Relaxed surfaces of Ba5Bi3O (I4/mcm)

Miller indices refer to the conventional cell with roughly a = 9.4 Å, c = 16.3 Å. A slab's termination, or an adsorbate's site, needn't be the most stable one. Unless it was free, the lattice is the bulk crystal's, which may come from another functional.

A (100) slab (40 Ba, 24 Bi and 8 O atoms), relaxed in RPBE with the first 24 atoms held:
72
Lattice="16.4448 0 0 0 19.0561 0 0 0 23.3804" pbc="T T F"
Bi 8.222 3.453 10.627
Bi 0 6.09 10.626
Bi 8.222 12.981 10.627
Bi 0 15.618 10.626
Ba 2.522 3.364 10.716
Ba 13.922 3.364 10.716
Ba 5.701 6.18 10.716
Ba 10.744 6.18 10.716
Ba 2.522 12.892 10.716
Ba 13.922 12.892 10.716
Ba 5.701 15.708 10.716
Ba 10.744 15.708 10.716
Ba 5.7 1.418 12.664
Ba 10.745 1.418 12.664
Ba 2.522 8.13 12.665
Ba 13.923 8.13 12.665
Ba 5.7 10.946 12.664
Ba 10.745 10.946 12.664
Ba 2.522 17.658 12.665
Ba 13.923 17.658 12.665
Bi 0 1.328 12.754
Bi 8.222 8.219 12.754
Bi 0 10.856 12.754
Bi 8.222 17.748 12.754
Ba 5.614 3.232 8.032
Ba 10.831 3.232 8.032
Bi 0 3.898 8.046
Bi 8.222 5.794 7.976
Ba 2.659 6.378 8.041
Ba 13.785 6.378 8.041
Ba 5.614 12.76 8.032
Ba 10.831 12.76 8.032
Bi 0 13.426 8.046
Bi 8.222 15.322 7.976
Ba 2.659 15.906 8.041
Ba 13.785 15.906 8.041
O 4.119 4.786 9.162
O 12.326 4.786 9.162
O 4.119 14.314 9.162
O 12.326 14.314 9.162
Ba 0 0.362 9.303
Ba 8.222 9.225 9.268
Ba 0 9.89 9.303
Ba 8.222 18.753 9.268
Bi 4.101 0.029 9.52
Bi 12.344 0.029 9.52
Bi 4.101 9.557 9.52
Bi 12.344 9.557 9.52
Bi 4.122 4.752 13.86
Bi 12.323 4.752 13.86
Bi 4.122 14.28 13.86
Bi 12.323 14.28 13.86
Ba 8.222 4.42 14.077
Ba 0 5.084 14.113
Ba 8.222 13.948 14.077
Ba 0 14.612 14.113
O 4.103 9.523 14.218
O 12.342 9.523 14.218
O 4.103 19.051 14.218
O 12.342 19.051 14.218
Bi 8.222 0.883 15.334
Ba 2.609 1.55 15.349
Ba 13.836 1.55 15.349
Ba 5.563 7.932 15.34
Ba 10.882 7.932 15.34
Bi 8.222 10.411 15.334
Ba 2.609 11.078 15.349
Ba 13.836 11.078 15.349
Ba 5.563 17.46 15.34
Ba 10.882 17.46 15.34
Bi 0 8.516 15.405
Bi 0 18.044 15.405

A (100) slab (40 Ba, 24 Bi and 8 O atoms), relaxed in RPBE with the first 36 atoms held:
72
Lattice="16.4448 0 0 0 19.0561 0 0 0 23.3804" pbc="T T F"
Bi 8.222 5.794 6.726
Bi 8.222 15.322 6.726
Ba 5.614 3.232 6.782
Ba 10.831 3.232 6.782
Bi 0 3.898 6.796
Ba 2.659 6.378 6.791
Ba 13.785 6.378 6.791
Ba 5.614 12.76 6.782
Ba 10.831 12.76 6.782
Bi 0 13.426 6.796
Ba 2.659 15.906 6.791
Ba 13.785 15.906 6.791
O 4.119 4.786 7.912
O 12.326 4.786 7.912
O 4.119 14.314 7.912
O 12.326 14.314 7.912
Ba 8.222 9.225 8.018
Ba 8.222 18.753 8.018
Ba 0 0.362 8.053
Ba 0 9.89 8.053
Bi 4.101 0.029 8.27
Bi 12.344 0.029 8.27
Bi 4.101 9.557 8.27
Bi 12.344 9.557 8.27
Bi 8.222 3.453 9.377
Bi 0 6.09 9.376
Bi 8.222 12.981 9.377
Bi 0 15.618 9.376
Ba 2.522 3.364 9.466
Ba 13.922 3.364 9.466
Ba 5.701 6.18 9.466
Ba 10.744 6.18 9.466
Ba 2.522 12.892 9.466
Ba 13.922 12.892 9.466
Ba 5.701 15.708 9.466
Ba 10.744 15.708 9.466
Ba 5.678 1.244 11.438
Ba 10.767 1.244 11.438
Bi 0 1.624 11.36
Ba 2.297 8.14 11.376
Ba 14.148 8.14 11.376
Ba 5.678 10.772 11.438
Ba 10.767 10.772 11.438
Bi 0 11.152 11.36
Ba 2.297 17.668 11.376
Ba 14.148 17.668 11.376
Bi 8.222 7.924 11.666
Bi 8.222 17.452 11.666
Bi 4.186 4.596 12.592
Bi 12.259 4.596 12.592
Bi 4.186 14.124 12.592
Bi 12.259 14.124 12.592
Ba 8.222 4.291 12.812
Ba 8.222 13.819 12.812
O 4.005 9.403 12.918
O 12.439 9.403 12.918
O 4.005 18.931 12.918
O 12.439 18.931 12.918
Ba 0 5.007 12.955
Ba 0 14.535 12.955
Bi 8.222 0.453 14.051
Ba 2.441 1.375 14.066
Ba 14.004 1.375 14.066
Ba 5.306 7.713 14.098
Ba 11.139 7.713 14.098
Bi 8.222 9.981 14.051
Ba 2.441 10.903 14.066
Ba 14.004 10.903 14.066
Ba 5.306 17.241 14.098
Ba 11.139 17.241 14.098
Bi 0 8.205 14.373
Bi 0 17.733 14.373

A (100) slab with N added as an adsorbate (40 Ba, 24 Bi, 1 N and 8 O atoms, net moment 0.1 μB), relaxed in RPBE with the first 36 atoms held:
73
Lattice="16.4448 0 0 0 19.0561 0 0 0 23.3804" pbc="T T F"
Bi 8.222 5.794 6.726
Bi 8.222 15.322 6.726
Ba 5.614 3.232 6.782
Ba 10.831 3.232 6.782
Bi 0 3.898 6.796
Ba 2.659 6.378 6.791
Ba 13.785 6.378 6.791
Ba 5.614 12.76 6.782
Ba 10.831 12.76 6.782
Bi 0 13.426 6.796
Ba 2.659 15.906 6.791
Ba 13.785 15.906 6.791
O 4.119 4.786 7.912
O 12.326 4.786 7.912
O 4.119 14.314 7.912
O 12.326 14.314 7.912
Ba 8.222 9.225 8.018
Ba 8.222 18.753 8.018
Ba 0 0.362 8.053
Ba 0 9.89 8.053
Bi 4.101 0.029 8.27
Bi 12.344 0.029 8.27
Bi 4.101 9.557 8.27
Bi 12.344 9.557 8.27
Bi 8.222 3.453 9.377
Bi 0 6.09 9.376
Bi 8.222 12.981 9.377
Bi 0 15.618 9.376
Ba 2.522 3.364 9.466
Ba 13.922 3.364 9.466
Ba 5.701 6.18 9.466
Ba 10.744 6.18 9.466
Ba 2.522 12.892 9.466
Ba 13.922 12.892 9.466
Ba 5.701 15.708 9.466
Ba 10.744 15.708 9.466
Ba 2.44 8.175 11.349
Ba 14.005 8.175 11.349
Ba 5.769 10.838 11.331
Ba 10.676 10.838 11.331
Ba 2.322 17.801 11.329
Ba 14.123 17.801 11.329
Bi 0 1.691 11.364
Bi 8.222 8.052 11.582
Bi 0 11.032 11.631
Ba 5.942 1.335 11.717
Ba 10.503 1.335 11.717
Bi 8.222 17.274 11.806
Bi 4.132 14.162 12.529
Bi 12.313 14.162 12.529
Bi 4.001 4.771 12.637
Bi 12.444 4.771 12.637
Ba 0 5.08 12.801
Ba 8.222 4.407 12.935
O 4.108 9.501 12.892
O 12.337 9.501 12.892
Ba 8.222 13.825 12.878
N 8.222 2.031 12.992
Ba 0 14.641 12.99
O 3.973 18.973 12.996
O 12.472 18.973 12.996
Bi 0 8.827 14.023
Ba 2.407 1.449 14.077
Ba 14.038 1.449 14.077
Ba 5.443 7.835 14.056
Ba 11.002 7.835 14.056
Bi 8.222 10.175 14.056
Ba 2.772 11.156 14.075
Ba 13.673 11.156 14.075
Ba 5.109 17.194 14.142
Ba 11.336 17.194 14.142
Bi 8.222 0.255 14.271
Bi 0 17.787 14.416

A (100) slab (40 Ba, 24 Bi and 8 O atoms, net moment 0.1 μB), relaxed in RPBE with the first 36 atoms held:
72
Lattice="16.4448 0 0 0 19.0561 0 0 0 23.3804" pbc="T T F"
Bi 8.222 5.794 6.726
Bi 8.222 15.322 6.726
Ba 5.614 3.232 6.782
Ba 10.831 3.232 6.782
Bi 0 3.898 6.796
Ba 2.659 6.378 6.791
Ba 13.785 6.378 6.791
Ba 5.614 12.76 6.782
Ba 10.831 12.76 6.782
Bi 0 13.426 6.796
Ba 2.659 15.906 6.791
Ba 13.785 15.906 6.791
O 4.119 4.786 7.912
O 12.326 4.786 7.912
O 4.119 14.314 7.912
O 12.326 14.314 7.912
Ba 8.222 9.225 8.018
Ba 8.222 18.753 8.018
Ba 0 0.362 8.053
Ba 0 9.89 8.053
Bi 4.101 0.029 8.27
Bi 12.344 0.029 8.27
Bi 4.101 9.557 8.27
Bi 12.344 9.557 8.27
Bi 8.222 3.453 9.377
Bi 0 6.09 9.376
Bi 8.222 12.981 9.377
Bi 0 15.618 9.376
Ba 2.522 3.364 9.466
Ba 13.922 3.364 9.466
Ba 5.701 6.18 9.466
Ba 10.744 6.18 9.466
Ba 2.522 12.892 9.466
Ba 13.922 12.892 9.466
Ba 5.701 15.708 9.466
Ba 10.744 15.708 9.466
Ba 5.932 1.343 11.386
Ba 10.517 1.345 11.382
Ba 2.304 8.202 11.385
Ba 14.144 8.19 11.394
Ba 10.761 10.844 11.429
Ba 5.687 10.86 11.439
Bi -0.001 11.223 11.365
Bi 8.223 17.376 11.358
Ba 13.899 17.748 11.444
Ba 2.544 17.755 11.435
Bi -0.001 1.547 11.678
Bi 8.221 8 11.684
Bi 4.102 4.772 12.513
Bi 12.333 4.77 12.51
Ba 8.261 13.967 12.737
Bi 4.095 14.303 12.66
Bi 12.32 14.296 12.663
Ba 0.026 14.621 12.753
O 4.222 0.031 12.919
O 12.224 0.035 12.922
O 4.004 9.506 12.921
O 12.445 9.499 12.921
Ba 8.23 4.415 13.038
Ba 0.026 5.116 13.057
Bi 8.225 10.095 14.028
Bi 0.001 18.5 14.019
Ba 2.933 1.708 14.108
Ba 13.518 1.717 14.103
Ba 5.303 7.828 14.102
Ba 11.143 7.826 14.105
Ba 2.433 11.011 14.066
Ba 14.01 11.013 14.061
Ba 5.791 17.573 14.056
Ba 10.646 17.59 14.065
Bi 8.217 1.228 14.42
Bi 0.002 8.31 14.406

A (100) slab with C added as an adsorbate (40 Ba, 24 Bi, 1 C and 8 O atoms, net moment 0.8 μB), relaxed in RPBE with the first 36 atoms held:
73
Lattice="16.4448 0 0 0 19.0561 0 0 0 23.3804" pbc="T T F"
Bi 8.222 5.794 6.726
Bi 8.222 15.322 6.726
Ba 5.614 3.232 6.782
Ba 10.831 3.232 6.782
Bi 0 3.898 6.796
Ba 2.659 6.378 6.791
Ba 13.785 6.378 6.791
Ba 5.614 12.76 6.782
Ba 10.831 12.76 6.782
Bi 0 13.426 6.796
Ba 2.659 15.906 6.791
Ba 13.785 15.906 6.791
O 4.119 4.786 7.912
O 12.326 4.786 7.912
O 4.119 14.314 7.912
O 12.326 14.314 7.912
Ba 8.222 9.225 8.018
Ba 8.222 18.753 8.018
Ba 0 0.362 8.053
Ba 0 9.89 8.053
Bi 4.101 0.029 8.27
Bi 12.344 0.029 8.27
Bi 4.101 9.557 8.27
Bi 12.344 9.557 8.27
Bi 8.222 3.453 9.377
Bi 0 6.09 9.376
Bi 8.222 12.981 9.377
Bi 0 15.618 9.376
Ba 2.522 3.364 9.466
Ba 13.922 3.364 9.466
Ba 5.701 6.18 9.466
Ba 10.744 6.18 9.466
Ba 2.522 12.892 9.466
Ba 13.922 12.892 9.466
Ba 5.701 15.708 9.466
Ba 10.744 15.708 9.466
Ba 5.768 1.322 11.329
Ba 10.675 1.327 11.332
Ba 2.325 8.274 11.334
Ba 14.118 8.275 11.332
Ba 2.442 17.709 11.344
Ba 14.002 17.711 11.343
Bi 0 11.22 11.365
Bi 0.001 1.514 11.637
Bi 8.223 17.603 11.587
Bi 8.223 7.751 11.69
Ba 5.933 10.854 11.696
Ba 10.512 10.852 11.696
Bi 4.129 4.644 12.532
Bi 12.327 4.647 12.531
Bi 3.99 14.326 12.623
Bi 12.454 14.326 12.624
Ba 8.207 4.357 12.84
Ba -0.001 14.613 12.79
Ba 8.225 14.051 12.906
O 4.105 19.044 12.893
O 12.339 19.046 12.894
Ba 16.433 5.128 12.995
O 3.997 9.458 12.999
O 12.447 9.456 12.999
C 8.222 11.552 13.252
Bi 8.222 0.669 14.047
Bi 0 18.37 14.015
Ba 2.771 1.645 14.075
Ba 13.675 1.644 14.076
Ba 5.111 7.663 14.149
Ba 11.331 7.66 14.147
Ba 2.418 10.994 14.071
Ba 14.027 10.991 14.072
Ba 5.432 17.383 14.062
Ba 11.012 17.384 14.062
Bi 0.001 8.279 14.414
Bi 8.222 9.717 14.407

A (100) slab with C added as an adsorbate (40 Ba, 24 Bi, 1 C and 8 O atoms, net moment 1.6 μB), relaxed in RPBE with the first 36 atoms held:
73
Lattice="16.4448 0 0 0 19.0561 0 0 0 23.3804" pbc="T T F"
Bi 8.222 5.794 6.726
Bi 8.222 15.322 6.726
Ba 5.614 3.232 6.782
Ba 10.831 3.232 6.782
Bi 0 3.898 6.796
Ba 2.659 6.378 6.791
Ba 13.785 6.378 6.791
Ba 5.614 12.76 6.782
Ba 10.831 12.76 6.782
Bi 0 13.426 6.796
Ba 2.659 15.906 6.791
Ba 13.785 15.906 6.791
O 4.119 4.786 7.912
O 12.326 4.786 7.912
O 4.119 14.314 7.912
O 12.326 14.314 7.912
Ba 8.222 9.225 8.018
Ba 8.222 18.753 8.018
Ba 0 0.362 8.053
Ba 0 9.89 8.053
Bi 4.101 0.029 8.27
Bi 12.344 0.029 8.27
Bi 4.101 9.557 8.27
Bi 12.344 9.557 8.27
Bi 8.222 3.453 9.377
Bi 0 6.09 9.376
Bi 8.222 12.981 9.377
Bi 0 15.618 9.376
Ba 2.522 3.364 9.466
Ba 13.922 3.364 9.466
Ba 5.701 6.18 9.466
Ba 10.744 6.18 9.466
Ba 2.522 12.892 9.466
Ba 13.922 12.892 9.466
Ba 5.701 15.708 9.466
Ba 10.744 15.708 9.466
Bi 8.222 17.531 11.227
Ba 5.862 1.244 11.418
Ba 10.582 1.244 11.418
Ba 2.323 8.234 11.372
Ba 14.122 8.234 11.372
Bi 0 11.214 11.362
Ba 2.509 17.733 11.398
Ba 13.936 17.733 11.398
Ba 5.752 10.919 11.524
Ba 10.693 10.919 11.524
Bi 0 1.529 11.671
Bi 8.222 7.953 11.675
Bi 4.187 4.705 12.537
Bi 12.258 4.705 12.537
Bi 4.042 14.279 12.633
Bi 12.403 14.279 12.633
Ba 0 14.616 12.765
O 4.134 0.037 12.887
O 12.311 0.037 12.887
Ba 8.222 4.365 12.855
O 4.01 9.519 12.927
O 12.435 9.519 12.927
Ba 8.222 14.557 12.935
Ba 0 5.122 13.034
C 8.222 17.261 13.623
Bi 0 18.431 14.014
Ba 2.848 1.676 14.087
Ba 13.597 1.676 14.087
Ba 5.289 7.799 14.099
Ba 11.156 7.799 14.099
Bi 8.222 9.96 14.1
Ba 2.424 11.006 14.069
Ba 14.021 11.006 14.069
Ba 5.502 17.38 14.225
Ba 10.943 17.38 14.225
Bi 0 8.291 14.4
Bi 8.222 0.536 14.457
